Relaxed crystal structures

Nb3Ge (Pm-3n), relaxed in BEEF-vdW:
{"group": "Pm-3n", "cell": {"a": 5.167}, "sites": [["Nb", "6c", 0.25, 0, 0.5], ["Ge", "2a", 0, 0, 0]]}

Nb3Ga (P4/mmm), relaxed in r2SCAN:
{"group": "P4/mmm", "cell": {"a": 8.835, "c": 3.535}, "sites": [["Nb", "1a", 0, 0, 0], ["Nb", "1c", 0.5, 0.5, 0], ["Nb", "2f", 0, 0.5, 0], ["Nb", "4j", 0.2394, 0.2394, 0], ["Nb", "4o", 0.2398, 0.5, 0.5], ["Ga", "4m", 0.2603, 0, 0.5]]}

Nb3Ge (P4/mmm), relaxed in r2SCAN:
{"group": "P4/mmm", "cell": {"a": 8.881, "c": 3.51}, "sites": [["Nb", "1a", 0, 0, 0], ["Nb", "1c", 0.5, 0.5, 0], ["Nb", "2f", 0, 0.5, 0], ["Nb", "4j", 0.2328, 0.2328, 0], ["Nb", "4o", 0.2419, 0.5, 0.5], ["Ge", "4m", 0.2689, 0, 0.5]]}

Nb3Ru (P4/mmm), relaxed in r2SCAN:
{"group": "P4/mmm", "cell": {"a": 9.161, "c": 3.201}, "sites": [["Nb", "1a", 0, 0, 0], ["Nb", "1c", 0.5, 0.5, 0], ["Nb", "2f", 0, 0.5, 0], ["Nb", "4j", 0.2443, 0.2443, 0], ["Nb", "4o", 0.2445, 0.5, 0.5], ["Ru", "4m", 0.2418, 0, 0.5]]}

Nb3Ge (P1), relaxed in r2SCAN:
{"group": "P1", "cell": {"a": 10.267, "b": 10.359, "c": 10.561, "alpha": 89.68, "beta": 90.91, "gamma": 90.14}, "sites": [["Nb", "1a", 0.0454, 0.2223, 0.275], ["Nb", "1a", -0.0068, 0.5639, 0.0706], ["Nb", "1a", -0.0073, 0.5645, 0.5715], ["Nb", "1a", 0.4193, 0.9431, 0.0675], ["Nb", "1a", 0.4148, 0.9482, 0.5683], ["Nb", "1a", 0.4003, 0.5435, 0.3224], ["Nb", "1a", 0.3938, 0.5433, 0.8192], ["Nb", "1a", 0.0106, 0.9532, 0.322], ["Nb", "1a", 0.0126, 0.9667, 0.8203], ["Nb", "1a", 0.9152, 0.451, 0.3364], ["Nb", "1a", 0.9182, 0.4467, 0.8407], ["Nb", "1a", 0.4926, 0.0653, 0.3372], ["Nb", "1a", 0.4917, 0.0646, 0.8333], ["Nb", "1a", 0.5165, 0.4677, 0.087], ["Nb", "1a", 0.5094, 0.4687, 0.5855], ["Nb", "1a", 0.8983, 0.0466, 0.0939], ["Nb", "1a", 0.9041, 0.0451, 0.5844], ["Nb", "1a", 0.0635, 0.2363, -0.0137], ["Nb", "1a", 0.3559, 0.2724, -0.0337], ["Nb", "1a", 0.3435, 0.2674, 0.4668], ["Nb", "1a", 0.7179, 0.6039, 0.2193], ["Nb", "1a", 0.7191, 0.6087, 0.7204], ["Nb", "1a", 0.6909, 0.905, 0.2203], ["Nb", "1a", 0.6899, 0.9061, 0.7186], ["Nb", "1a", 0.8509, 0.7655, 0.436], ["Nb", "1a", 0.8518, 0.7701, 0.9338], ["Nb", "1a", 0.5554, 0.744, 0.44], ["Nb", "1a", 0.5558, 0.7367, 0.9384], ["Nb", "1a", 0.1963, 0.4105, 0.1824], ["Nb", "1a", 0.1855, 0.4044, 0.6909], ["Nb", "1a", 0.2368, 0.0969, 0.1786], ["Nb", "1a", 0.2185, 0.1106, 0.6824], ["Nb", "1a", 0.108, 0.6696, 0.3096], ["Nb", "1a", 0.1069, 0.6707, 0.8102], ["Nb", "1a", 0.3014, 0.8363, 0.3108], ["Nb", "1a", 0.2999, 0.8389, 0.8066], ["Nb", "1a", 0.2883, 0.6586, 0.0595], ["Nb", "1a", 0.2865, 0.6601, 0.5584], ["Nb", "1a", 0.1198, 0.8538, 0.0594], ["Nb", "1a", 0.1213, 0.8515, 0.5599], ["Nb", "1a", 0.811, 0.3363, 0.1036], ["Nb", "1a", 0.7925, 0.3441, 0.61], ["Nb", "1a", 0.6087, 0.1687, 0.098], ["Nb", "1a", 0.6058, 0.172, 0.5963], ["Nb", "1a", 0.622, 0.3474, 0.3497], ["Nb", "1a", 0.6197, 0.3518, 0.8485], ["Nb", "1a", 0.7929, 0.1629, 0.343], ["Nb", "1a", 0.7855, 0.1577, 0.8516], ["Ge", "1a", 0.0244, 0.2794, 0.514], ["Ge", "1a", -0.0015, 0.2232, 0.7446], ["Ge", "1a", 0.4119, 0.2831, 0.2199], ["Ge", "1a", 0.4082, 0.283, 0.7185], ["Ge", "1a", 0.7332, 0.5478, -0.0268], ["Ge", "1a", 0.7266, 0.5496, 0.472], ["Ge", "1a", 0.6777, 0.9584, -0.0278], ["Ge", "1a", 0.6828, 0.9626, 0.4705], ["Ge", "1a", 0.9063, 0.7778, 0.1815], ["Ge", "1a", 0.9084, 0.7837, 0.6828], ["Ge", "1a", 0.5006, 0.7292, 0.187], ["Ge", "1a", 0.4991, 0.7301, 0.6858], ["Ge", "1a", 0.1785, 0.4598, 0.4306], ["Ge", "1a", 0.1768, 0.4596, 0.9346], ["Ge", "1a", 0.2225, 0.0507, 0.4296], ["Ge", "1a", 0.2346, 0.0495, 0.9286]]}

Nb49Ge15 (P1), no spin, relaxed in r2SCAN:
{"group": "P1", "cell": {"a": 10.353, "b": 10.308, "c": 10.545, "alpha": 90.08, "beta": 89.92, "gamma": 90.12}, "sites": [["Nb", "1a", 0.0454, 0.2223, 0.275], ["Nb", "1a", 0.0232, 0.5256, 0.135], ["Nb", "1a", 0.0274, 0.537, 0.6323], ["Nb", "1a", 0.4505, 0.9193, 0.132], ["Nb", "1a", 0.4516, 0.917, 0.6313], ["Nb", "1a", 0.4317, 0.5152, 0.3831], ["Nb", "1a", 0.4285, 0.5138, 0.8806], ["Nb", "1a", 0.0492, 0.934, 0.3833], ["Nb", "1a", 0.0471, 0.9393, 0.8825], ["Nb", "1a", 0.9519, 0.4315, 0.3956], ["Nb", "1a", 0.9499, 0.4175, 0.8947], ["Nb", "1a", 0.5277, 0.0349, 0.3967], ["Nb", "1a", 0.5259, 0.0347, 0.8962], ["Nb", "1a", 0.549, 0.4388, 0.1463], ["Nb", "1a", 0.5475, 0.4391, 0.6471], ["Nb", "1a", 0.9322, 0.0106, 0.1488], ["Nb", "1a", 0.9269, 0.0116, 0.6484], ["Nb", "1a", 0.0902, 0.2114, 0.02], ["Nb", "1a", 0.3869, 0.2427, 0.0277], ["Nb", "1a", 0.389, 0.2437, 0.527], ["Nb", "1a", 0.7478, 0.5775, 0.2783], ["Nb", "1a", 0.7538, 0.5791, 0.7803], ["Nb", "1a", 0.7257, 0.8735, 0.279], ["Nb", "1a", 0.7227, 0.8747, 0.778], ["Nb", "1a", 0.8873, 0.7411, 0.5003], ["Nb", "1a", 0.8876, 0.7438, 1.001], ["Nb", "1a", 0.5898, 0.711, 0.4988], ["Nb", "1a", 0.5905, 0.709, 0.9986], ["Nb", "1a", 0.2378, 0.385, 0.2467], ["Nb", "1a", 0.2237, 0.3747, 0.7487], ["Nb", "1a", 0.25, 0.0779, 0.2484], ["Nb", "1a", 0.2551, 0.0771, 0.7493], ["Nb", "1a", 0.1475, 0.6437, 0.3738], ["Nb", "1a", 0.1413, 0.6432, 0.8721], ["Nb", "1a", 0.3348, 0.8101, 0.3726], ["Nb", "1a", 0.3345, 0.8098, 0.8706], ["Nb", "1a", 0.3214, 0.6316, 0.12], ["Nb", "1a", 0.3224, 0.6304, 0.6213], ["Nb", "1a", 0.154, 0.8214, 0.1231], ["Nb", "1a", 0.1543, 0.8238, 0.6229], ["Nb", "1a", 0.8306, 0.3078, 0.153], ["Nb", "1a", 0.8354, 0.3112, 0.6549], ["Nb", "1a", 0.6426, 0.1397, 0.155], ["Nb", "1a", 0.643, 0.1425, 0.6558], ["Nb", "1a", 0.6574, 0.3222, 0.4057], ["Nb", "1a", 0.654, 0.323, 0.9056], ["Nb", "1a", 0.8258, 0.1299, 0.4032], ["Nb", "1a", 0.8216, 0.1301, 0.9066], ["Nb", "1a", 0.0872, 0.2037, 0.533], ["Ge", "1a", 0.0327, 0.1989, 0.7799], ["Ge", "1a", 0.447, 0.2501, 0.2794], ["Ge", "1a", 0.4434, 0.2524, 0.7797], ["Ge", "1a", 0.7664, 0.5226, 0.0311], ["Ge", "1a", 0.7628, 0.5225, 0.5321], ["Ge", "1a", 0.7118, 0.9301, 0.0305], ["Ge", "1a", 0.7126, 0.931, 0.5298], ["Ge", "1a", 0.944, 0.7465, 0.2494], ["Ge", "1a", 0.9429, 0.7533, 0.7484], ["Ge", "1a", 0.5321, 0.7017, 0.2463], ["Ge", "1a", 0.5335, 0.6993, 0.7468], ["Ge", "1a", 0.2097, 0.4276, 0.4964], ["Ge", "1a", 0.2109, 0.4321, 0.9947], ["Ge", "1a", 0.2671, 0.0222, 0.4969], ["Ge", "1a", 0.2649, 0.0207, 0.9966]]}

Nb3Rh (P4/mmm), relaxed in r2SCAN:
{"group": "P4/mmm", "cell": {"a": 9.04, "c": 3.31}, "sites": [["Nb", "1a", 0, 0, 0], ["Nb", "1c", 0.5, 0.5, 0], ["Nb", "2f", 0, 0.5, 0], ["Nb", "4j", 0.2474, 0.2474, 0], ["Nb", "4o", 0.2421, 0.5, 0.5], ["Rh", "4m", 0.2375, 0, 0.5]]}

Nb3Sn (P4/mmm), relaxed in r2SCAN:
{"group": "P4/mmm", "cell": {"a": 9.155, "c": 3.587}, "sites": [["Nb", "1a", 0, 0, 0], ["Nb", "1c", 0.5, 0.5, 0], ["Nb", "2f", 0, 0.5, 0], ["Nb", "4j", 0.2536, 0.2536, 0], ["Nb", "4o", 0.2437, 0.5, 0.5], ["Sn", "4m", 0.2593, 0, 0.5]]}

Nb3Ir (P4/mmm), relaxed in r2SCAN:
{"group": "P4/mmm", "cell": {"a": 9.004, "c": 3.354}, "sites": [["Nb", "1a", 0, 0, 0], ["Nb", "1c", 0.5, 0.5, 0], ["Nb", "2f", 0, 0.5, 0], ["Nb", "4j", 0.2462, 0.2462, 0], ["Nb", "4o", 0.2422, 0.5, 0.5], ["Ir", "4m", 0.2399, 0, 0.5]]}

Nb3Ga (P4/mmm), relaxed in r2SCAN:
{"group": "P4/mmm", "cell": {"a": 8.955, "c": 3.505}, "sites": [["Nb", "1b", 0, 0, 0.5], ["Nb", "1c", 0.5, 0.5, 0], ["Nb", "2f", 0, 0.5, 0], ["Nb", "4j", 0.2148, 0.2148, 0], ["Nb", "4o", 0.2424, 0.5, 0.5], ["Ga", "4m", 0.2875, 0, 0.5]]}

Nb3Sn (P4/mmm), relaxed in r2SCAN:
{"group": "P4/mmm", "cell": {"a": 9.506, "c": 3.451}, "sites": [["Nb", "1b", 0, 0, 0.5], ["Nb", "1c", 0.5, 0.5, 0], ["Nb", "2f", 0, 0.5, 0], ["Nb", "4j", 0.2515, 0.2515, 0], ["Nb", "4o", 0.2456, 0.5, 0.5], ["Sn", "4m", 0.2797, 0, 0.5]]}
